Relaxed surfaces of Sr2NiMoO6 (I4/m)

Miller indices refer to the conventional cell with roughly a = 5.5 Å, c = 7.9 Å. A slab's termination, or an adsorbate's site, needn't be the most stable one. Unless it was free, the lattice is the bulk crystal's, which may come from another functional.

A (001) slab (6 Mo, 6 Ni, 36 O and 12 Sr atoms), relaxed in r2SCAN+rVV10+U with the first 20 atoms held:
60
Lattice="5.521 0 0 0 11.0421 0 0 0 25.3724" pbc="T T F"
Mo 0 0 11.662
O 1.534 1.134 11.662
O 4.387 1.534 11.662
Ni 2.761 2.761 11.662
O 1.134 3.987 11.662
O 3.987 4.387 11.662
Mo 0 5.521 11.662
O 1.534 6.655 11.662
O 4.387 7.055 11.662
Ni 2.761 8.282 11.662
O 1.134 9.508 11.662
O 3.987 9.908 11.662
O 0 0 13.576
Sr 2.761 0 13.643
Sr 0 2.761 13.643
O 0 5.521 13.576
Sr 2.761 5.521 13.643
Sr 0 8.282 13.643
O 2.761 2.761 13.71
O 2.761 8.282 13.71
Ni 0 -0.001 7.714
O 4.063 1.425 7.711
O 1.427 1.457 7.711
O 1.458 4.094 7.71
O 4.095 4.062 7.71
Ni 0 5.521 7.714
O 4.063 6.946 7.711
O 1.427 6.978 7.711
O 1.458 9.615 7.71
O 4.095 9.583 7.709
Mo 2.761 2.76 7.86
Mo 2.761 8.281 7.86
Sr 2.761 0 9.58
Sr 0 2.76 9.58
Sr 2.761 5.521 9.58
Sr 0 8.281 9.58
O 2.761 2.76 9.676
O 5.52 5.52 9.729
O 2.761 8.281 9.676
O 5.52 11.041 9.729
O 3.897 1.234 15.637
O 1.236 1.616 15.617
Mo 2.758 2.76 15.632
O 4.282 3.897 15.644
O 1.617 4.281 15.624
O 3.897 6.755 15.637
O 1.236 7.137 15.617
Mo 2.758 8.281 15.632
O 4.282 9.418 15.644
O 1.617 9.803 15.624
Ni 5.518 5.518 15.722
Ni 5.518 11.039 15.722
Sr 5.515 2.714 17.485
Sr 2.723 5.519 17.485
Sr 5.515 8.235 17.485
Sr 2.723 11.04 17.485
O 2.739 2.754 17.572
O 2.739 8.275 17.572
O 0.033 0.04 17.758
O 0.032 5.562 17.758

A (001) slab (10 Mo, 10 Ni, 60 O and 20 Sr atoms), relaxed in r2SCAN+rVV10+U with the first 40 atoms held:
100
Lattice="5.521 0 0 0 11.0421 0 0 0 33.2967" pbc="T T F"
O 0 0 13.576
Sr 2.761 0 13.643
Sr 0 2.761 13.643
O 0 5.521 13.576
Sr 2.761 5.521 13.643
Sr 0 8.282 13.643
O 2.761 2.761 13.71
O 2.761 8.282 13.71
Ni 0 0 15.624
O 3.894 1.226 15.624
O 1.226 1.627 15.624
Mo 2.761 2.761 15.624
O 4.295 3.894 15.624
O 1.627 4.295 15.624
Ni 0 5.521 15.624
O 3.894 6.747 15.624
O 1.226 7.148 15.624
Mo 2.761 8.282 15.624
O 4.295 9.415 15.624
O 1.627 9.816 15.624
O 2.761 2.761 17.538
O 2.761 8.282 17.538
Sr 2.761 0 17.605
Sr 0 2.761 17.605
Sr 2.761 5.521 17.605
Sr 0 8.282 17.605
O 0 0 17.672
O 0 5.521 17.672
Mo 0 0 19.586
O 1.534 1.134 19.586
O 4.387 1.534 19.586
Ni 2.761 2.761 19.586
O 1.134 3.987 19.586
O 3.987 4.387 19.586
Mo 0 5.521 19.586
O 1.534 6.655 19.586
O 4.387 7.055 19.586
Ni 2.761 8.282 19.586
O 1.134 9.508 19.586
O 3.987 9.908 19.586
Ni 0 -0.001 7.721
O 4.062 1.425 7.726
O 1.426 1.457 7.726
O 1.459 4.094 7.726
O 4.095 4.061 7.726
Ni 0 5.52 7.721
O 4.062 6.946 7.726
O 1.426 6.978 7.726
O 1.459 9.615 7.726
O 4.095 9.582 7.726
Mo 2.76 2.759 7.883
Mo 2.76 8.28 7.883
Sr 0 2.76 9.586
Sr 2.76 5.52 9.586
Sr 0 8.281 9.586
Sr 2.76 11.041 9.586
O 5.52 -0.001 9.734
O 2.761 2.758 9.698
O 5.52 5.52 9.734
O 2.761 8.279 9.698
Mo 0 0 11.657
O 1.545 1.119 11.659
O 4.402 1.546 11.659
Ni 2.761 2.761 11.716
O 1.12 3.976 11.659
O 3.976 4.401 11.659
Mo 0 5.521 11.657
O 1.545 6.64 11.659
O 4.402 7.067 11.659
Ni 2.761 8.282 11.716
O 1.12 9.497 11.659
O 3.976 9.922 11.659
Sr 2.762 0.006 21.548
Sr 5.518 2.767 21.547
Sr 2.762 5.527 21.548
O 5.51 5.515 21.499
Sr 5.518 8.288 21.547
O 5.51 11.036 21.499
O 2.785 2.763 21.631
O 2.785 8.285 21.631
O 1.235 1.621 23.516
O 1.623 4.284 23.53
O 1.235 7.142 23.516
O 1.623 9.805 23.53
O 3.894 1.229 23.562
Mo 2.762 2.76 23.551
O 4.289 3.892 23.575
Ni 0 5.517 23.64
O 3.894 6.751 23.563
Mo 2.762 8.281 23.551
O 4.289 9.413 23.575
Ni 0 11.038 23.64
Sr 0.002 2.698 25.403
Sr 2.706 5.52 25.403
Sr 0.002 8.219 25.402
Sr 2.706 11.04 25.403
O 2.722 2.751 25.489
O 2.722 8.272 25.489
O 0.061 0.057 25.676
O 0.062 5.578 25.676
